Relaxed structures from a DFT study of CO adsorbed on Mo(110) precovered with 8.9 CO per nm²

They can include metastable forms and reference structures, such as a clean host or a free molecule. Learned potentials proposed many of the starting structures, and made any amorphous part.

A slab (C11Mo64O11), relaxed in rev-vdW-DF2 with the first 32 atoms held:
86
Lattice="10.9074 0 0 -3.6358 10.2836 0 0 0 22.5" pbc="T T F"
Mo 0 0 6
Mo 2.727 0 6
Mo 5.454 0 6
Mo 8.181 0 6
Mo -0.909 2.571 6
Mo 1.818 2.571 6
Mo 4.545 2.571 6
Mo 7.272 2.571 6
Mo -1.818 5.142 6
Mo 0.909 5.142 6
Mo 3.636 5.142 6
Mo 6.363 5.142 6
Mo -2.727 7.713 6
Mo 0 7.713 6
Mo 2.727 7.713 6
Mo 5.454 7.713 6
Mo 0.909 1.285 8.226
Mo 3.636 1.285 8.226
Mo 6.363 1.285 8.226
Mo 9.089 1.285 8.226
Mo 0 3.856 8.226
Mo 2.727 3.856 8.226
Mo 5.454 3.856 8.226
Mo 8.181 3.856 8.226
Mo -0.909 6.427 8.226
Mo 1.818 6.427 8.226
Mo 4.545 6.427 8.226
Mo 7.272 6.427 8.226
Mo -1.818 8.998 8.226
Mo 0.909 8.998 8.226
Mo 3.636 8.998 8.226
Mo 6.363 8.998 8.226
Mo 5.443 0.012 10.418
Mo 9.082 5.158 10.4
Mo -0.011 7.721 10.414
Mo -0.906 10.279 10.45
Mo 8.167 0.006 10.493
Mo -0.904 2.574 10.49
Mo 1.84 2.557 10.452
Mo 4.558 2.563 10.459
Mo 7.259 2.584 10.459
Mo 0.909 5.143 10.485
Mo 3.656 5.126 10.455
Mo 6.37 5.141 10.451
Mo -2.724 7.713 10.451
Mo 2.725 7.711 10.487
Mo 5.471 7.7 10.452
Mo -3.618 10.27 10.455
Mo 9.088 1.303 12.601
Mo -0.028 3.872 12.617
Mo 1.787 6.44 12.621
Mo 3.599 9.015 12.611
Mo 0.925 1.275 12.688
Mo 3.674 1.265 12.689
Mo 6.336 1.262 12.722
Mo 2.735 3.846 12.674
Mo 8.151 3.821 12.691
Mo 5.46 3.866 12.706
Mo -0.931 6.391 12.663
Mo 4.548 6.419 12.688
Mo 7.29 6.41 12.693
Mo -1.799 8.981 12.705
Mo 0.9 8.972 12.661
Mo 6.37 8.992 12.677
C 7.35 2.663 14.119
C -0.015 1.964 14.342
C 1.812 4.505 14.35
C 3.602 7.089 14.345
C 5.411 9.63 14.344
C 3.087 1.688 14.599
C 4.808 4.297 14.586
C 6.654 6.803 14.592
C -2.489 9.435 14.567
C -1.169 6.365 14.698
C 0.704 9.069 14.7
O 6.826 1.785 14.833
O -0.393 2.236 15.419
O 1.456 4.76 15.437
O 3.237 7.342 15.431
O 5.043 9.871 15.43
O 2.898 1.821 15.735
O 4.617 4.419 15.723
O 6.459 6.933 15.728
O -2.683 9.566 15.705
O -1.251 6.347 15.848
O 0.639 9.103 15.85

A slab (C11Mo64O11), relaxed in rev-vdW-DF2 with the first 32 atoms held:
86
Lattice="10.9074 0 0 -3.6358 10.2836 0 0 0 22.5" pbc="T T F"
Mo 0 0 6
Mo 2.727 0 6
Mo 5.454 0 6
Mo 8.181 0 6
Mo -0.909 2.571 6
Mo 1.818 2.571 6
Mo 4.545 2.571 6
Mo 7.272 2.571 6
Mo -1.818 5.142 6
Mo 0.909 5.142 6
Mo 3.636 5.142 6
Mo 6.363 5.142 6
Mo -2.727 7.713 6
Mo 0 7.713 6
Mo 2.727 7.713 6
Mo 5.454 7.713 6
Mo 0.909 1.285 8.226
Mo 3.636 1.285 8.226
Mo 6.363 1.285 8.226
Mo 9.089 1.285 8.226
Mo 0 3.856 8.226
Mo 2.727 3.856 8.226
Mo 5.454 3.856 8.226
Mo 8.181 3.856 8.226
Mo -0.909 6.427 8.226
Mo 1.818 6.427 8.226
Mo 4.545 6.427 8.226
Mo 7.272 6.427 8.226
Mo -1.818 8.998 8.226
Mo 0.909 8.998 8.226
Mo 3.636 8.998 8.226
Mo 6.363 8.998 8.226
Mo 9.996 2.537 10.43
Mo 0.928 5.172 10.424
Mo 5.492 7.724 10.43
Mo 8.176 7.704 10.443
Mo 2.725 0.007 10.456
Mo 5.436 0.015 10.453
Mo 8.159 0.009 10.478
Mo 1.836 2.609 10.456
Mo 4.572 2.57 10.475
Mo 7.28 2.573 10.463
Mo 3.633 5.146 10.456
Mo 6.352 5.134 10.465
Mo 9.081 5.141 10.503
Mo -0.029 7.714 10.471
Mo 2.729 7.718 10.486
Mo -3.617 10.282 10.464
Mo 9.081 1.28 12.609
Mo 2.728 3.832 12.627
Mo 8.156 3.836 12.6
Mo 5.455 3.854 12.599
Mo -0.922 6.42 12.625
Mo 1.783 6.4 12.625
Mo 3.63 8.963 12.59
Mo 6.336 8.975 12.604
Mo 0.883 1.218 12.698
Mo 3.617 1.304 12.716
Mo -0.019 3.833 12.717
Mo 4.499 6.355 12.671
Mo -1.801 8.98 12.709
Mo 0.877 8.98 12.697
Mo 6.367 1.296 12.814
Mo 7.247 6.408 12.8
C 0.521 5.126 14.23
C 0.284 0.029 14.259
C 7.482 0.481 14.322
C -0.729 2.8 14.321
C 3.695 5.449 14.297
C 8.128 5.572 14.426
C 6.153 7.185 14.371
C 1.826 8.433 14.402
C 2.71 1.8 14.472
C 5.566 2.19 14.457
C -1.112 8.403 14.536
O 0.645 5.494 15.348
O 7.873 0.147 15.379
O 9.87 2.511 15.419
O 3.441 5.035 15.372
O 7.267 10.014 15.366
O 5.385 2.623 15.529
O 8.434 5.237 15.503
O 5.842 7.457 15.468
O 2.23 8.203 15.473
O 2.394 2.017 15.573
O -0.942 8.157 15.659

A slab (C11Mo64O11), relaxed in rev-vdW-DF2 with the first 32 atoms held:
86
Lattice="10.9074 0 0 -3.6358 10.2836 0 0 0 22.5" pbc="T T F"
Mo 0 0 6
Mo 2.727 0 6
Mo 5.454 0 6
Mo 8.181 0 6
Mo -0.909 2.571 6
Mo 1.818 2.571 6
Mo 4.545 2.571 6
Mo 7.272 2.571 6
Mo -1.818 5.142 6
Mo 0.909 5.142 6
Mo 3.636 5.142 6
Mo 6.363 5.142 6
Mo -2.727 7.713 6
Mo 0 7.713 6
Mo 2.727 7.713 6
Mo 5.454 7.713 6
Mo 0.909 1.285 8.226
Mo 3.636 1.285 8.226
Mo 6.363 1.285 8.226
Mo 9.089 1.285 8.226
Mo 0 3.856 8.226
Mo 2.727 3.856 8.226
Mo 5.454 3.856 8.226
Mo 8.181 3.856 8.226
Mo -0.909 6.427 8.226
Mo 1.818 6.427 8.226
Mo 4.545 6.427 8.226
Mo 7.272 6.427 8.226
Mo -1.818 8.998 8.226
Mo 0.909 8.998 8.226
Mo 3.636 8.998 8.226
Mo 6.363 8.998 8.226
Mo 5.44 0.01 10.42
Mo 4.554 2.57 10.446
Mo 6.366 5.138 10.438
Mo 9.086 5.144 10.383
Mo -2.722 7.711 10.438
Mo 5.467 7.703 10.445
Mo -0.905 10.275 10.447
Mo 8.167 0.004 10.496
Mo 1.825 2.566 10.456
Mo 7.255 2.581 10.46
Mo 9.997 2.551 10.475
Mo 0.927 5.149 10.475
Mo 3.659 5.13 10.454
Mo -0.015 7.725 10.46
Mo 2.718 7.724 10.496
Mo -3.617 10.266 10.454
Mo 9.107 1.282 12.596
Mo 1.826 6.411 12.596
Mo 7.289 6.414 12.638
Mo 3.607 9.018 12.605
Mo 3.687 1.249 12.664
Mo 0.923 1.281 12.69
Mo 6.35 1.275 12.706
Mo 2.736 3.844 12.69
Mo 8.157 3.82 12.694
Mo -0.028 3.876 12.701
Mo 5.446 3.874 12.701
Mo 4.554 6.419 12.692
Mo -0.882 6.461 12.694
Mo -1.838 8.999 12.702
Mo 0.914 9.013 12.706
Mo 6.373 8.992 12.692
C 7.283 2.704 14.106
C -0.123 7.658 14.107
C 0.075 1.836 14.449
C -0.98 4.548 14.381
C 3.656 7.11 14.37
C 5.418 9.603 14.37
C 1.928 4.452 14.45
C 4.858 4.306 14.601
C -2.446 9.405 14.601
C 3.305 1.514 14.662
C 6.981 6.628 14.654
O 6.819 1.81 14.836
O 0.565 8.394 14.837
O -1.274 4.756 15.494
O 3.294 7.375 15.451
O 5.046 9.854 15.451
O -0.261 1.947 15.562
O 1.712 4.729 15.564
O 4.708 4.429 15.744
O -2.614 9.504 15.743
O 3.173 1.606 15.805
O 6.869 6.705 15.799

A slab (C11Mo64O11), relaxed in rev-vdW-DF2 with the first 32 atoms held:
86
Lattice="10.9074 0 0 -3.6358 10.2836 0 0 0 22.5" pbc="T T F"
Mo 0 0 6
Mo 2.727 0 6
Mo 5.454 0 6
Mo 8.181 0 6
Mo -0.909 2.571 6
Mo 1.818 2.571 6
Mo 4.545 2.571 6
Mo 7.272 2.571 6
Mo -1.818 5.142 6
Mo 0.909 5.142 6
Mo 3.636 5.142 6
Mo 6.363 5.142 6
Mo -2.727 7.713 6
Mo 0 7.713 6
Mo 2.727 7.713 6
Mo 5.454 7.713 6
Mo 0.909 1.285 8.226
Mo 3.636 1.285 8.226
Mo 6.363 1.285 8.226
Mo 9.089 1.285 8.226
Mo 0 3.856 8.226
Mo 2.727 3.856 8.226
Mo 5.454 3.856 8.226
Mo 8.181 3.856 8.226
Mo -0.909 6.427 8.226
Mo 1.818 6.427 8.226
Mo 4.545 6.427 8.226
Mo 7.272 6.427 8.226
Mo -1.818 8.998 8.226
Mo 0.909 8.998 8.226
Mo 3.636 8.998 8.226
Mo 6.363 8.998 8.226
Mo 2.728 0.03 10.429
Mo 1.812 2.575 10.439
Mo 4.525 2.564 10.437
Mo -1.797 5.167 10.436
Mo 2.728 7.704 10.444
Mo 4.535 10.281 10.441
Mo -0.907 2.593 10.487
Mo 7.247 2.557 10.468
Mo 0.921 5.116 10.47
Mo 3.658 5.15 10.479
Mo 6.407 5.161 10.454
Mo 0.005 7.727 10.482
Mo 5.44 7.721 10.485
Mo 8.178 7.711 10.457
Mo 1.835 10.265 10.48
Mo 7.251 10.279 10.468
Mo 3.635 1.272 12.592
Mo 6.369 1.288 12.615
Mo 0.006 3.83 12.625
Mo -0.926 6.382 12.617
Mo 4.544 6.427 12.633
Mo 7.248 6.413 12.635
Mo 0.868 8.99 12.594
Mo 6.35 8.976 12.618
Mo 0.918 1.265 12.693
Mo 9.124 1.272 12.695
Mo 2.7 3.866 12.704
Mo 1.811 6.395 12.697
Mo -1.881 8.924 12.671
Mo 8.208 3.816 12.781
Mo 5.413 3.866 12.758
Mo 3.625 8.992 12.782
C -1.699 4.881 14.247
C 4.607 2.823 14.315
C 5.979 5.111 14.299
C 2.571 9.804 14.33
C 1.905 0.771 14.405
C 7.752 2.663 14.406
C 1.009 7.133 14.407
C 4.639 8.229 14.386
C 9.929 0.69 14.472
C 1.846 4.27 14.503
C -2.389 8.095 14.452
O 4.411 2.467 15.419
O -1.429 5.125 15.376
O 6.17 5.449 15.412
O 2.16 10.078 15.395
O 2.26 0.61 15.505
O 7.539 2.333 15.51
O 0.67 7.445 15.48
O 4.995 8.02 15.482
O 10.111 0.418 15.591
O 1.505 4.318 15.615
O -2.623 7.783 15.551
